Relaxed surfaces of Cu3BO5 (P21/c)

Miller indices refer to the conventional cell with roughly a = 3.2 Å, b = 9.3 Å, c = 11.9 Å, beta = 93.5°. A slab's termination, or an adsorbate's site, needn't be the most stable one. Unless it was free, the lattice is the bulk crystal's, which may come from another functional.

A (100) slab (12 B, 36 Cu and 60 O atoms), relaxed in r2SCAN:
108
Lattice="9.3535 0 0 0 11.8681 0 0 0 25.8117" pbc="T T F"
O 3.638 10.635 7.298
O 3.642 1.532 8.127
Cu 4.596 11.771 8.18
B 2.302 1.476 8.449
Cu 2.252 10.323 8.396
O 1.603 0.287 8.46
O 0.959 7.302 8.455
B 2.289 7.396 8.62
O 3.055 6.237 8.698
O 2.961 8.597 8.724
O 1.695 2.662 8.775
O 4.312 4.148 8.806
Cu 2.458 4.426 8.908
Cu 4.973 2.492 9.186
O 5.711 0.775 9.296
Cu 4.764 5.831 9.344
Cu 9.226 8.41 9.383
O 0.734 10.04 9.386
Cu 0.011 11.75 9.506
O 8.574 1.554 9.577
O 5.399 7.516 9.648
Cu 0.205 3.028 9.948
Cu 4.415 9.024 9.917
O 1.218 4.599 10.399
O 6.257 5.353 10.369
O 7.732 8.853 10.44
O 3.433 10.577 10.414
O 6.268 2.971 10.515
B 6.904 4.172 10.592
O 7.879 11.213 10.638
Cu 7.128 1.162 10.704
B 7.137 10.073 10.658
Cu 6.797 7.185 10.847
O 8.236 4.162 10.958
O 5.789 10.061 10.979
Cu 9.329 5.659 11.219
Cu 4.69 11.587 11.245
O 3.565 1.201 11.524
O 1.088 7.134 11.529
Cu 2.193 10.083 11.73
O 1.492 0.025 11.847
B 2.219 1.188 11.804
Cu 2.418 4.157 11.835
B 2.44 7.127 11.8
O 3.161 5.966 11.86
O 1.606 2.392 11.991
O 3.04 8.343 11.973
O 8.103 6.659 12.116
O 5.897 0.719 12.16
Cu 4.874 2.292 12.564
Cu 9.135 8.21 12.589
O 8.564 1.298 12.862
O 3.887 3.815 12.95
Cu 4.645 5.523 12.936
O 5.437 7.224 12.912
O 0.761 9.756 12.899
Cu 9.322 11.457 12.875
Cu 0.197 2.82 13.248
Cu 4.458 8.77 13.222
O 1.22 4.394 13.652
O 3.426 10.321 13.695
O 6.283 2.721 13.821
O 7.717 8.638 13.838
Cu 7.094 0.955 13.977
B 6.895 3.925 14.008
O 6.168 5.088 13.965
B 7.117 9.854 14.011
O 7.838 11.014 13.951
Cu 6.87 6.898 14.081
O 8.241 3.912 14.288
O 5.765 9.846 14.282
Cu 0.013 5.393 14.567
Cu 4.652 11.322 14.592
O 1.112 6.919 14.833
O 3.559 0.95 14.853
Cu 2.12 9.795 14.963
Cu 2.451 3.95 15.108
B 2.226 0.94 15.218
O 3.202 5.768 15.174
B 2.46 6.907 15.153
O 1.591 2.141 15.296
O 5.895 0.513 15.413
O 8.109 6.404 15.398
O 3.055 8.127 15.37
O 1.579 11.627 15.44
Cu 4.882 2.084 15.864
Cu 9.091 7.956 15.895
O 3.897 3.558 16.235
O 0.722 9.464 16.163
Cu 4.687 5.23 16.308
O 5.409 6.94 16.431
Cu 4.549 8.57 16.428
O 1.034 4.337 16.515
Cu 0.086 11.149 16.467
Cu 0.296 2.62 16.625
Cu 7.135 0.686 16.904
O 8.988 0.964 17.005
O 6.372 2.45 17.038
O 7.637 8.383 17.088
O 7.731 10.744 17.114
B 6.965 9.585 17.191
B 6.979 3.635 17.363
O 6.279 4.825 17.353
Cu 6.928 6.657 17.417
O 5.635 9.679 17.356
Cu 9.272 5.209 17.631
O 8.318 3.58 17.685
O 8.315 6.345 18.513

A (100) slab with OH added as an adsorbate (12 B, 36 Cu, 1 H and 61 O atoms, net moment 1 μB), relaxed in r2SCAN with the first 57 atoms held:
110
Lattice="9.3535 0 0 0 11.8681 0 0 0 25.8117" pbc="T T F"
O 3.638 10.635 6.048
O 3.642 1.532 6.877
Cu 4.596 11.771 6.93
Cu 2.252 10.323 7.146
O 1.603 0.287 7.21
B 2.302 1.476 7.199
O 0.959 7.302 7.205
O 3.055 6.237 7.448
B 2.289 7.396 7.37
O 1.695 2.662 7.525
O 2.961 8.597 7.474
O 4.312 4.148 7.556
Cu 2.458 4.426 7.658
Cu 4.973 2.492 7.936
O 5.711 0.775 8.046
Cu 4.764 5.831 8.094
Cu 9.226 8.41 8.133
O 0.734 10.04 8.136
O 8.574 1.554 8.327
Cu 0.011 11.75 8.256
O 5.399 7.516 8.398
Cu 0.205 3.028 8.698
Cu 4.415 9.024 8.667
O 1.218 4.599 9.149
O 6.257 5.353 9.119
O 7.732 8.853 9.19
O 3.433 10.577 9.164
O 6.268 2.971 9.265
B 6.904 4.172 9.342
B 7.137 10.073 9.408
O 7.879 11.213 9.388
Cu 7.128 1.162 9.454
Cu 6.797 7.185 9.597
O 8.236 4.162 9.708
O 5.789 10.061 9.729
Cu 9.329 5.659 9.969
Cu 4.69 11.587 9.995
O 3.565 1.201 10.274
O 1.088 7.134 10.279
Cu 2.193 10.083 10.48
O 1.492 0.025 10.597
B 2.219 1.188 10.554
Cu 2.418 4.157 10.585
O 3.161 5.966 10.61
B 2.44 7.127 10.55
O 1.606 2.392 10.741
O 3.04 8.343 10.723
O 5.897 0.719 10.91
O 8.103 6.659 10.866
Cu 4.874 2.292 11.314
Cu 9.135 8.21 11.339
O 8.564 1.298 11.612
O 0.761 9.756 11.649
Cu 9.322 11.457 11.625
O 3.887 3.815 11.7
Cu 4.645 5.523 11.686
O 5.437 7.224 11.662
Cu 0.19 2.823 11.986
Cu 4.45 8.768 11.975
O 1.222 4.383 12.386
O 3.411 10.323 12.45
O 6.286 2.724 12.565
O 7.706 8.642 12.581
Cu 7.09 0.954 12.717
O 6.176 5.091 12.708
O 7.834 11.016 12.701
B 6.902 3.927 12.755
Cu 6.873 6.904 12.837
B 7.11 9.857 12.758
O 8.246 3.913 13.04
O 5.754 9.854 13.021
Cu 0.022 5.403 13.288
Cu 4.633 11.322 13.347
O 1.121 6.929 13.445
O 3.531 0.961 13.629
Cu 2.113 9.793 13.729
Cu 2.474 3.937 13.806
O 3.189 5.767 13.907
B 2.44 6.902 13.868
B 2.211 0.941 14.037
O 1.564 2.14 14.145
O 8.125 6.404 14.14
O 3.039 8.122 14.102
O 5.885 0.515 14.151
O 1.593 11.617 14.268
Cu 4.89 2.088 14.602
Cu 9.143 7.905 14.717
O 0.708 9.47 14.926
O 3.896 3.555 14.956
Cu 4.671 5.232 15.026
O 5.432 6.928 15.141
O 0.982 4.279 15.236
Cu 4.538 8.541 15.163
Cu 0.085 11.148 15.243
Cu 0.241 2.626 15.403
Cu 7.156 0.668 15.607
O 6.421 2.45 15.724
O 7.73 10.712 15.85
O 8.997 0.966 15.853
O 7.661 8.335 15.926
B 6.98 9.535 15.95
B 6.989 3.644 16.072
O 6.247 4.803 16.067
O 5.644 9.644 16.073
Cu 6.909 6.598 16.185
O 1.009 6.734 16.288
O 8.337 3.65 16.402
Cu 9.327 5.261 16.394
H 0.705 7.261 17.041
O 8.159 6.13 17.383

A (100) slab with OH added as an adsorbate (12 B, 36 Cu, 1 H and 61 O atoms, net moment 1 μB), relaxed in r2SCAN with the first 57 atoms held:
110
Lattice="9.3535 0 0 0 11.8681 0 0 0 25.8117" pbc="T T F"
O 3.638 10.635 6.048
O 3.642 1.532 6.877
Cu 4.596 11.771 6.93
Cu 2.252 10.323 7.146
O 1.603 0.287 7.21
B 2.302 1.476 7.199
O 0.959 7.302 7.205
O 3.055 6.237 7.448
B 2.289 7.396 7.37
O 1.695 2.662 7.525
O 2.961 8.597 7.474
O 4.312 4.148 7.556
Cu 2.458 4.426 7.658
Cu 4.973 2.492 7.936
O 5.711 0.775 8.046
Cu 4.764 5.831 8.094
Cu 9.226 8.41 8.133
O 0.734 10.04 8.136
O 8.574 1.554 8.327
Cu 0.011 11.75 8.256
O 5.399 7.516 8.398
Cu 0.205 3.028 8.698
Cu 4.415 9.024 8.667
O 1.218 4.599 9.149
O 6.257 5.353 9.119
O 7.732 8.853 9.19
O 3.433 10.577 9.164
O 6.268 2.971 9.265
B 6.904 4.172 9.342
B 7.137 10.073 9.408
O 7.879 11.213 9.388
Cu 7.128 1.162 9.454
Cu 6.797 7.185 9.597
O 8.236 4.162 9.708
O 5.789 10.061 9.729
Cu 9.329 5.659 9.969
Cu 4.69 11.587 9.995
O 3.565 1.201 10.274
O 1.088 7.134 10.279
Cu 2.193 10.083 10.48
O 1.492 0.025 10.597
B 2.219 1.188 10.554
Cu 2.418 4.157 10.585
O 3.161 5.966 10.61
B 2.44 7.127 10.55
O 1.606 2.392 10.741
O 3.04 8.343 10.723
O 5.897 0.719 10.91
O 8.103 6.659 10.866
Cu 4.874 2.292 11.314
Cu 9.135 8.21 11.339
O 8.564 1.298 11.612
O 0.761 9.756 11.649
Cu 9.322 11.457 11.625
O 3.887 3.815 11.7
Cu 4.645 5.523 11.686
O 5.437 7.224 11.662
Cu 0.203 2.827 11.99
Cu 4.433 8.735 12.028
O 1.24 4.411 12.367
O 6.291 2.724 12.564
O 7.709 8.631 12.564
O 3.425 10.26 12.567
Cu 7.099 0.949 12.715
B 6.906 3.929 12.747
O 6.169 5.087 12.721
O 7.837 11.005 12.696
Cu 6.863 6.891 12.796
B 7.117 9.846 12.761
O 8.256 3.927 13.003
O 5.774 9.822 13.067
Cu 0.015 5.427 13.251
Cu 4.676 11.284 13.406
O 1.088 6.942 13.545
O 3.597 0.913 13.641
Cu 2.558 3.948 13.738
Cu 2.157 9.744 13.859
B 2.265 0.891 13.999
O 1.61 2.085 14.003
O 3.18 5.778 14.045
O 8.096 6.409 14.091
O 5.938 0.5 14.177
O 1.642 11.582 14.299
B 2.276 6.834 14.409
O 2.975 8.098 14.384
Cu 4.972 2.093 14.591
Cu 9.055 7.967 14.58
O 3.976 3.554 14.912
O 0.693 9.449 14.967
O 1.199 4.174 15.139
Cu 4.677 5.246 15.121
Cu 0.344 2.59 15.334
Cu 4.497 8.57 15.339
Cu 0.106 11.154 15.276
O 5.362 6.947 15.354
Cu 7.218 0.725 15.62
O 6.551 2.525 15.674
O 7.613 8.417 15.763
O 9.058 0.981 15.874
O 1.718 6.574 15.892
B 6.958 9.616 15.939
O 7.737 10.772 15.895
B 7.117 3.727 16.014
O 6.343 4.86 16.08
Cu 7.003 6.659 16.133
O 5.636 9.719 16.149
Cu 0.259 5.316 16.156
O 8.483 3.772 16.268
H 1.49 7.409 16.326
O 8.521 6.359 17.061

A (100) slab with OH added as an adsorbate (12 B, 36 Cu, 1 H and 61 O atoms, net moment 1 μB), relaxed in r2SCAN with the first 57 atoms held:
110
Lattice="9.3535 0 0 0 11.8681 0 0 0 25.8117" pbc="T T F"
O 3.638 10.635 6.048
O 3.642 1.532 6.877
Cu 4.596 11.771 6.93
Cu 2.252 10.323 7.146
O 1.603 0.287 7.21
B 2.302 1.476 7.199
O 0.959 7.302 7.205
O 3.055 6.237 7.448
B 2.289 7.396 7.37
O 1.695 2.662 7.525
O 2.961 8.597 7.474
O 4.312 4.148 7.556
Cu 2.458 4.426 7.658
Cu 4.973 2.492 7.936
O 5.711 0.775 8.046
Cu 4.764 5.831 8.094
Cu 9.226 8.41 8.133
O 0.734 10.04 8.136
O 8.574 1.554 8.327
Cu 0.011 11.75 8.256
O 5.399 7.516 8.398
Cu 0.205 3.028 8.698
Cu 4.415 9.024 8.667
O 1.218 4.599 9.149
O 6.257 5.353 9.119
O 7.732 8.853 9.19
O 3.433 10.577 9.164
O 6.268 2.971 9.265
B 6.904 4.172 9.342
B 7.137 10.073 9.408
O 7.879 11.213 9.388
Cu 7.128 1.162 9.454
Cu 6.797 7.185 9.597
O 8.236 4.162 9.708
O 5.789 10.061 9.729
Cu 9.329 5.659 9.969
Cu 4.69 11.587 9.995
O 3.565 1.201 10.274
O 1.088 7.134 10.279
Cu 2.193 10.083 10.48
O 1.492 0.025 10.597
B 2.219 1.188 10.554
Cu 2.418 4.157 10.585
O 3.161 5.966 10.61
B 2.44 7.127 10.55
O 1.606 2.392 10.741
O 3.04 8.343 10.723
O 5.897 0.719 10.91
O 8.103 6.659 10.866
Cu 4.874 2.292 11.314
Cu 9.135 8.21 11.339
O 8.564 1.298 11.612
O 0.761 9.756 11.649
Cu 9.322 11.457 11.625
O 3.887 3.815 11.7
Cu 4.645 5.523 11.686
O 5.437 7.224 11.662
Cu 0.217 2.801 12.017
Cu 4.453 8.771 11.971
O 1.219 4.414 12.386
O 3.409 10.313 12.45
O 6.293 2.732 12.575
O 7.699 8.635 12.577
O 6.17 5.099 12.724
B 7.095 9.852 12.741
O 7.824 11.002 12.681
Cu 7.122 0.966 12.758
B 6.902 3.937 12.761
Cu 6.871 6.904 12.822
O 8.25 3.934 13.04
O 5.744 9.851 13.021
Cu 0.016 5.423 13.295
Cu 4.625 11.34 13.315
O 3.53 0.96 13.573
O 1.126 6.93 13.61
Cu 2.138 9.827 13.74
Cu 2.472 3.932 13.795
O 1.529 2.147 13.933
B 2.472 6.924 13.934
O 1.439 11.618 13.892
O 3.204 5.777 13.961
O 5.881 0.485 14.133
O 8.118 6.435 14.137
O 3.057 8.152 14.163
B 2.255 0.898 14.334
Cu 4.851 2.019 14.591
Cu 9.115 7.988 14.653
O 3.902 3.528 14.941
O 0.743 9.515 14.931
O 8.697 1.036 14.972
Cu 0.018 11.188 15.003
Cu 4.696 5.206 15.056
Cu 0.231 2.598 15.162
O 5.404 6.922 15.229
Cu 4.579 8.574 15.206
O 1.103 4.189 15.286
Cu 7.026 0.638 15.794
O 2.416 0.816 15.766
O 7.666 8.397 15.848
O 6.268 2.372 15.886
B 7.007 9.603 15.975
O 7.778 10.772 15.95
H 2.754 1.636 16.142
B 6.956 3.544 16.08
O 6.315 4.765 16.051
Cu 6.969 6.63 16.136
O 5.673 9.696 16.114
O 8.321 3.44 16.311
Cu 9.298 5.096 16.346
O 8.374 6.28 17.194

A (100) slab (12 B, 36 Cu and 60 O atoms), relaxed in HSE06+D4 with the first 57 atoms held:
108
Lattice="9.3535 0 0 0 11.8681 0 0 0 25.8117" pbc="T T F"
O 3.638 10.635 6.048
O 3.642 1.532 6.877
Cu 4.596 11.771 6.93
Cu 2.252 10.323 7.146
O 1.603 0.287 7.21
B 2.302 1.476 7.199
O 0.959 7.302 7.205
O 3.055 6.237 7.448
B 2.289 7.396 7.37
O 1.695 2.662 7.525
O 2.961 8.597 7.474
O 4.312 4.148 7.556
Cu 2.458 4.426 7.658
Cu 4.973 2.492 7.936
O 5.711 0.775 8.046
Cu 4.764 5.831 8.094
Cu 9.226 8.41 8.133
O 0.734 10.04 8.136
O 8.574 1.554 8.327
Cu 0.011 11.75 8.256
O 5.399 7.516 8.398
Cu 0.205 3.028 8.698
Cu 4.415 9.024 8.667
O 1.218 4.599 9.149
O 6.257 5.353 9.119
O 7.732 8.853 9.19
O 3.433 10.577 9.164
O 6.268 2.971 9.265
B 6.904 4.172 9.342
B 7.137 10.073 9.408
O 7.879 11.213 9.388
Cu 7.128 1.162 9.454
Cu 6.797 7.185 9.597
O 8.236 4.162 9.708
O 5.789 10.061 9.729
Cu 9.329 5.659 9.969
Cu 4.69 11.587 9.995
O 3.565 1.201 10.274
O 1.088 7.134 10.279
Cu 2.193 10.083 10.48
O 1.492 0.025 10.597
B 2.219 1.188 10.554
Cu 2.418 4.157 10.585
O 3.161 5.966 10.61
B 2.44 7.127 10.55
O 1.606 2.392 10.741
O 3.04 8.343 10.723
O 5.897 0.719 10.91
O 8.103 6.659 10.866
Cu 4.874 2.292 11.314
Cu 9.135 8.21 11.339
O 8.564 1.298 11.612
O 0.761 9.756 11.649
Cu 9.322 11.457 11.625
O 3.887 3.815 11.7
Cu 4.645 5.523 11.686
O 5.437 7.224 11.662
Cu 0.197 2.827 11.996
Cu 4.462 8.775 11.964
O 1.194 4.406 12.395
O 3.467 10.329 12.473
O 6.287 2.716 12.577
O 7.712 8.653 12.581
Cu 7.102 0.963 12.731
B 6.871 3.924 12.738
O 6.135 5.078 12.662
B 7.147 9.868 12.748
O 7.873 11.027 12.68
Cu 6.846 6.904 12.868
O 8.217 3.951 13.007
O 5.792 9.888 13.014
Cu -0.001 5.393 13.283
Cu 4.677 11.313 13.334
O 1.099 6.891 13.521
O 3.566 0.882 13.582
Cu 2.097 9.775 13.685
B 2.443 6.871 13.847
B 2.226 0.907 13.919
O 1.616 2.112 13.941
Cu 2.441 3.941 13.853
O 3.177 5.734 13.881
O 5.892 0.492 14.144
O 8.135 6.367 14.133
O 3.04 8.086 14.081
O 1.567 11.611 14.188
Cu 4.882 2.06 14.619
Cu 9.078 7.934 14.633
O 0.707 9.459 14.9
O 3.868 3.527 14.965
Cu 4.693 5.191 15.045
O 5.46 6.9 15.102
O 1.053 4.307 15.174
Cu 4.554 8.498 15.152
Cu 0.082 11.114 15.18
Cu 0.32 2.571 15.316
Cu 7.132 0.647 15.672
O 8.998 0.896 15.715
O 6.387 2.417 15.794
O 7.611 8.33 15.833
O 7.738 10.692 15.797
B 6.959 9.535 15.906
O 5.63 9.661 16.041
B 7.018 3.597 16.105
O 6.329 4.791 16.085
Cu 6.937 6.605 16.13
O 8.355 3.534 16.394
Cu 9.312 5.155 16.39
O 8.316 6.334 17.214
